Relaxed structures from a DFT study of a stack of HfO2 on Si(001)

They can include metastable forms and reference structures, such as a clean host or a free molecule. Learned potentials proposed many of the starting structures, and made any amorphous part.

A periodic cell (H4Hf39O90Si104), relaxed in r2SCAN:
237
Lattice="10.8885 0 0 0 10.8885 0 -0.3885 -0.5417 31.6355" pbc="T T T"
O 1.335 9.346 0.155
O 1.197 4.144 0.27
Si 7.643 8.378 0.378
Si 0.165 10.475 0.396
Si 5.365 10.709 0.424
Si 2.411 3.069 0.535
Si 10.874 5.185 0.647
Si 7.451 3.175 0.729
Si 5.834 4.969 0.717
Si 2.398 8.215 0.681
Si 1.241 1.309 1.672
Si 9.331 9.473 1.688
Si 6.542 1.333 1.838
Si 9.309 4.021 1.92
Si 3.98 4.101 1.922
Si 6.701 6.79 1.89
Si 3.934 9.497 1.873
Si 1.146 6.743 1.963
Si 8.019 -0.024 3.105
Si 10.732 2.598 3.14
Si 2.556 0.011 3.17
Si 5.287 8.12 3.223
Si 10.633 8.147 3.196
Si 5.223 2.654 3.278
Si 2.592 5.438 3.267
Si 8.056 5.466 3.29
Si 9.36 1.298 4.537
Si 1.196 4.011 4.526
Si 1.162 9.518 4.515
Si 6.671 9.511 4.523
Si 3.88 1.311 4.622
Si 6.633 4.059 4.569
Si 3.917 6.801 4.619
Si 9.388 6.8 4.65
Si 5.296 -0.046 5.915
Si 10.704 -0.042 5.92
Si 2.53 2.691 5.949
Si 8.01 2.684 5.902
Si 5.274 5.412 5.949
Si 10.763 5.395 5.924
Si 2.523 8.165 5.916
Si 7.992 8.164 5.941
Si 1.167 1.327 7.286
Si 6.645 1.326 7.285
Si 9.373 4.047 7.264
Si 3.906 4.051 7.31
Si 1.208 6.77 7.303
Si 6.638 6.792 7.286
Si 3.915 9.497 7.27
Si 9.356 9.499 7.313
Si 2.555 -0.027 8.617
Si 10.716 2.698 8.645
Si 8.018 5.424 8.61
Si 5.259 8.132 8.641
Si 7.994 -0.03 8.673
Si 5.28 2.683 8.655
Si 2.562 5.416 8.684
Si 10.715 8.125 8.659
Si 3.89 1.319 10.006
Si 9.366 1.348 10.012
Si 1.183 4.041 10.033
Si 6.663 4.079 9.973
Si 3.938 6.774 10.037
Si 9.357 6.752 10.021
Si 1.217 9.498 9.986
Si 6.604 9.487 10.018
Si -0.127 -0.011 11.336
Si 8.02 2.747 11.344
Si 5.229 -0.039 11.378
Si 2.546 2.674 11.393
Si 5.309 5.394 11.377
Si 10.724 5.407 11.404
Si 2.566 8.149 11.365
Si 7.948 8.085 11.359
Si 6.584 1.425 12.626
Si 9.357 9.492 12.585
Si 3.94 4.03 12.725
Si 1.243 6.768 12.725
Si 1.197 1.321 12.793
Si 9.367 4.057 12.794
Si 6.627 6.726 12.807
Si 3.885 9.483 12.789
Si 7.99 0.042 13.808
Si 10.691 8.146 13.958
Si 5.274 2.693 14.134
Si 2.649 5.412 14.096
Si 5.222 8.081 14.142
Si 2.545 -0.033 14.194
Si -0.124 2.724 14.169
Si 7.999 5.367 14.207
Si 6.685 9.591 15.152
Si 9.242 1.317 15.302
Si 9.471 6.764 15.413
Si 1.122 9.417 15.431
Si 1.314 4.09 15.518
Si 3.965 1.301 15.567
Si 6.598 4.02 15.609
Si 3.925 6.722 15.641
Si 8.115 8.34 16.435
Si 10.329 10.599 16.559
Si 0.34 5.864 16.72
Si 1.986 7.617 16.662
Si 5.556 -0.018 16.751
Si 7.685 2.289 16.79
Si 2.914 2.96 16.894
Si 5.145 5.202 17.107
O 9.181 9.484 17.201
O 6.64 1.103 17.331
O 6.979 7.647 17.328
O 4.032 4.016 17.574
O 10.587 0.427 18.021
H 8.386 2.833 17.979
O 5.004 9.888 17.963
H 2.166 8.049 18.066
O -0.015 5.415 18.231
O 2.35 2.322 18.29
O 5.734 5.756 18.535
Hf 5.972 8 19.033
Hf 9.225 10.232 19.307
O 7.714 8.984 19.404
Hf 0.991 1.398 19.462
O 1.669 10.295 19.54
O 3.906 7.889 19.576
Hf 3.674 10 19.703
O 10.571 2.841 19.785
O 8.575 6.152 19.845
O 8.082 0.901 19.881
O 4.327 1.062 19.928
O 5.971 3.015 20.028
Hf 10.111 4.861 19.972
Hf 3.937 3.17 20.202
O 10.111 8.745 20.303
Hf 6.827 4.958 20.442
O 2.478 4.559 20.482
O 5.486 9.728 20.621
O 8.501 3.778 20.657
O 6.515 7.13 20.746
O 10.483 0.379 20.783
Hf 6.244 0.898 20.771
O 2.083 1.97 21.069
O 4.812 5.062 21.051
Hf 3.335 6.619 21.136
Hf 8.381 7.852 21.171
Hf 9.207 2.011 21.382
O 0.347 5.282 21.545
Hf 0.857 9.583 21.477
O 1.52 7.649 21.577
O 2.949 10.073 21.634
O 7.625 9.903 21.883
O 7.306 1.945 22.181
O 4.046 2.883 22.237
Hf 1.662 3.814 22.284
O 4.418 7.672 22.328
O 9.139 6.355 22.415
O 6.9 4.949 22.492
O 5.243 0.473 22.643
O -0.225 2.83 22.559
Hf 3.198 0.872 22.743
Hf 5.698 9.117 22.751
O 3.035 5.439 22.932
O 10.186 8.743 22.852
Hf 0.162 6.772 23
Hf 5.017 4.533 23.221
O 7.417 7.97 23.244
O 1.074 -0.239 23.262
O 9.221 0.777 23.398
O 2.04 2.265 23.683
Hf 8.622 9.763 23.716
Hf 7.838 6.015 24.016
Hf 0.209 1.486 24.09
Hf 6.787 1.495 24.094
O 0.866 5.048 24.061
O 1.641 7.737 24.345
O 5.99 3.254 24.401
O 6.676 10.362 24.431
O 3.305 -0.245 24.493
O 5.729 6 24.512
O 9.938 6.664 24.839
O 4.97 8.597 24.753
Hf 2.621 5.999 24.95
O 3.668 4.247 25.091
O 8.55 4.426 25.212
Hf 1.662 9.585 25.266
O 0.254 2.868 25.542
O 5.133 1.343 25.593
O 8.868 9.624 25.705
O 0.73 0.407 25.797
O 8 1.521 25.765
Hf 10.52 4.811 25.769
O 7.655 7.051 25.841
Hf 4.789 10.281 25.894
Hf 5.679 7.263 26.096
Hf 4.387 3.001 26.408
O 1.415 5.667 26.548
O 3.665 6.839 26.49
Hf 9.414 7.779 26.571
O 0.354 8.715 26.732
Hf 7.804 3.295 26.848
O 3.06 9.495 26.786
O 5.944 4.194 26.895
O 6.235 9.206 27.049
Hf 8.016 -0.128 27.311
O 2.514 2.701 27.344
Hf 0.486 1.833 27.362
O 9.78 3.389 27.359
O 9.898 5.999 27.511
O 4.501 0.331 27.94
O 9.826 0.503 27.866
O 7.102 1.707 28.018
Hf 2.341 6.676 28.12
O 6.124 6.738 28.111
O 8.902 8.905 28.216
O 1.441 0.227 28.552
O 7.832 4.331 28.743
O 3.682 5.295 28.68
Hf -0.063 9.727 28.69
O 4.74 2.957 28.766
Hf 3.13 9.937 28.808
Hf 5.864 4.896 28.881
Hf 10.096 4.633 29.021
O 1.648 8.47 29.001
O 0.537 2.982 29.094
O 6.943 -0.438 29.191
Hf 2.513 3.627 29.157
O 1.207 5.375 29.184
O 4.388 8.449 29.243
Hf 6.371 8.484 29.177
Hf 5.642 1.172 29.279
O 7.494 7.356 30.486
O 10.214 10.242 30.517
O 4.434 -0.029 30.648
O 2.786 2.429 30.738
O 5.366 4.866 30.798
H 7.272 2.294 30.884
O 9.775 5.12 30.916
H 2.662 6.994 31.162
O 6.094 9.018 31.576

A periodic cell (H4Hf39O90Si104), relaxed in HSE06:
237
Lattice="10.8885 0 0 0 10.8885 0 -0.3885 -0.5417 31.6355" pbc="T T T"
O 1.34 9.354 0.185
O 1.189 4.139 0.307
Si 7.641 8.393 0.4
Si 0.17 10.482 0.408
Si 5.375 10.723 0.448
Si 2.408 3.074 0.559
Si 5.838 4.971 0.739
Si 10.872 5.188 0.662
Si 2.399 8.226 0.714
Si 7.451 3.183 0.771
Si 1.238 1.315 1.692
Si 9.334 9.483 1.704
Si 6.542 1.34 1.871
Si 9.309 4.033 1.944
Si 3.981 4.106 1.939
Si 6.698 6.8 1.905
Si 3.936 9.511 1.894
Si 1.142 6.747 1.98
Si 8.023 -0.019 3.124
Si 2.554 0.02 3.187
Si 10.731 2.604 3.156
Si 5.285 8.127 3.238
Si 10.629 8.153 3.209
Si 5.219 2.661 3.297
Si 2.591 5.443 3.28
Si 8.052 5.477 3.304
Si 1.196 4.016 4.536
Si 1.159 9.523 4.525
Si 6.671 9.516 4.534
Si 3.875 1.318 4.638
Si 9.36 1.306 4.551
Si 6.63 4.066 4.579
Si 3.915 6.807 4.629
Si 9.384 6.808 4.663
Si 5.294 -0.042 5.921
Si 10.702 -0.038 5.928
Si 8.006 2.689 5.908
Si 10.761 5.399 5.93
Si 2.519 8.169 5.923
Si 2.526 2.697 5.96
Si 5.271 5.417 5.955
Si 7.989 8.17 5.952
Si 1.164 1.331 7.291
Si 6.642 1.331 7.288
Si 3.903 4.056 7.315
Si 9.369 4.051 7.266
Si 1.204 6.773 7.306
Si 6.634 6.795 7.291
Si 3.911 9.5 7.273
Si 9.353 9.505 7.318
Si 2.551 -0.025 8.615
Si 10.71 2.7 8.644
Si 8.014 5.426 8.609
Si 5.253 8.134 8.64
Si 7.989 -0.026 8.673
Si 5.276 2.685 8.655
Si 2.557 5.419 8.684
Si 10.711 8.127 8.659
Si 3.886 1.32 10.001
Si 9.361 1.351 10.009
Si 1.177 4.043 10.028
Si 6.658 4.081 9.969
Si 3.933 6.777 10.034
Si 9.352 6.753 10.016
Si 1.212 9.501 9.981
Si 6.598 9.49 10.013
Si -0.133 -0.01 11.328
Si 8.015 2.75 11.337
Si 7.941 8.086 11.348
Si 5.223 -0.039 11.371
Si 2.539 2.672 11.382
Si 5.303 5.395 11.367
Si 10.718 5.407 11.396
Si 2.559 8.15 11.357
Si 6.578 1.426 12.613
Si 9.349 9.491 12.571
Si 3.932 4.028 12.708
Si 1.237 6.768 12.713
Si 1.19 1.321 12.781
Si 9.362 4.057 12.784
Si 6.621 6.727 12.793
Si 3.878 9.483 12.779
Si 7.982 0.04 13.792
Si 10.683 8.145 13.941
Si 5.266 2.693 14.114
Si 2.641 5.408 14.075
Si 5.215 8.079 14.126
Si 2.537 -0.034 14.179
Si -0.13 2.722 14.153
Si 7.992 5.369 14.19
Si 6.675 9.59 15.137
Si 9.238 1.312 15.282
Si 9.463 6.767 15.395
Si 1.111 9.412 15.411
Si 3.958 1.302 15.543
Si 1.307 4.09 15.496
Si 6.587 4.022 15.584
Si 3.917 6.713 15.613
Si 8.109 8.345 16.419
Si 10.32 10.594 16.546
Si 1.978 7.607 16.629
Si 5.545 -0.015 16.732
Si 0.33 5.86 16.697
Si 7.675 2.289 16.753
Si 2.907 2.96 16.869
Si 5.136 5.2 17.086
O 9.172 9.484 17.187
O 6.63 1.108 17.293
O 6.976 7.663 17.319
O 4.024 4.015 17.539
H 8.372 2.828 17.945
O 10.586 0.414 18.009
H 2.178 8.036 18.031
O 4.996 9.905 17.953
O -0.033 5.411 18.204
O 2.337 2.313 18.254
O 5.724 5.755 18.51
Hf 5.974 8 19.026
Hf 9.225 10.228 19.299
Hf 0.996 1.397 19.447
O 7.719 8.974 19.406
O 1.675 10.3 19.534
O 3.908 7.899 19.571
Hf 3.68 10.007 19.704
O 10.573 2.836 19.778
O 8.081 0.889 19.886
O 4.329 1.068 19.943
O 8.58 6.143 19.855
O 5.97 3.013 20.049
Hf 10.115 4.854 19.956
Hf 3.941 3.175 20.22
O 10.107 8.751 20.306
O 2.485 4.569 20.488
Hf 6.831 4.954 20.452
O 8.507 3.773 20.647
O 5.491 9.733 20.616
O 6.518 7.118 20.729
O 10.488 0.379 20.766
Hf 6.245 0.898 20.78
O 2.089 1.984 21.052
O 4.816 5.062 21.055
Hf 3.339 6.624 21.136
Hf 8.378 7.847 21.167
Hf 9.212 2.008 21.373
O 0.341 5.28 21.537
Hf 0.854 9.583 21.471
O 1.518 7.65 21.575
O 2.943 10.078 21.626
O 7.619 9.892 21.89
O 7.318 1.931 22.192
O 4.037 2.891 22.245
Hf 1.659 3.817 22.281
O 4.423 7.677 22.322
O 9.14 6.362 22.423
O 6.901 4.944 22.498
O 5.24 0.475 22.644
O -0.223 2.824 22.552
Hf 3.192 0.871 22.739
Hf 5.7 9.118 22.755
O 3.037 5.448 22.931
O 10.191 8.745 22.851
Hf 0.16 6.773 22.997
Hf 5.015 4.541 23.225
O 7.416 7.965 23.241
O 1.084 -0.236 23.256
O 9.239 0.764 23.395
O 2.036 2.264 23.67
Hf 8.62 9.759 23.713
Hf 7.842 6.013 24.022
Hf 0.212 1.485 24.085
Hf 6.774 1.493 24.101
O 0.869 5.053 24.059
O 1.636 7.738 24.345
O 5.961 3.245 24.407
O 6.678 10.361 24.424
O 3.312 -0.25 24.489
O 5.742 5.995 24.519
O 9.938 6.655 24.841
O 4.981 8.591 24.759
Hf 2.616 6.004 24.947
O 3.67 4.259 25.086
O 8.553 4.423 25.224
Hf 1.666 9.588 25.261
O 0.254 2.863 25.542
O 5.134 1.334 25.606
O 8.864 9.614 25.704
O 0.74 0.41 25.788
O 7.989 1.518 25.767
Hf 10.522 4.807 25.771
O 7.661 7.048 25.844
Hf 4.793 10.272 25.895
Hf 5.687 7.256 26.105
Hf 4.395 3.007 26.393
O 1.42 5.667 26.547
O 3.667 6.835 26.489
Hf 9.423 7.776 26.569
O 0.353 8.725 26.727
O 3.063 9.496 26.781
Hf 7.816 3.287 26.865
O 5.954 4.176 26.91
O 6.234 9.19 27.053
Hf 8.03 -0.135 27.316
O 2.53 2.697 27.344
Hf 0.5 1.829 27.358
O 9.796 3.391 27.362
O 9.91 5.995 27.514
O 4.517 0.31 27.949
O 9.841 0.497 27.863
O 7.127 1.695 28.034
Hf 2.349 6.658 28.119
O 6.124 6.728 28.123
O 8.92 8.905 28.212
O 1.45 0.219 28.55
O 7.84 4.323 28.745
O 3.692 5.279 28.681
Hf -0.054 9.725 28.691
O 4.75 2.941 28.779
Hf 3.135 9.928 28.797
Hf 5.866 4.879 28.894
Hf 10.112 4.628 29.025
O 1.657 8.457 28.986
O 0.552 2.978 29.086
O 6.954 -0.453 29.185
Hf 2.525 3.613 29.164
O 1.223 5.36 29.185
Hf 6.371 8.478 29.182
Hf 5.657 1.156 29.281
O 4.394 8.455 29.259
O 7.487 7.373 30.511
O 10.235 10.238 30.524
O 4.464 -0.013 30.669
O 2.774 2.438 30.761
O 5.381 4.844 30.814
H 7.278 2.298 30.93
O 9.792 5.109 30.921
H 2.662 7.007 31.196
O 6.099 9.032 31.612
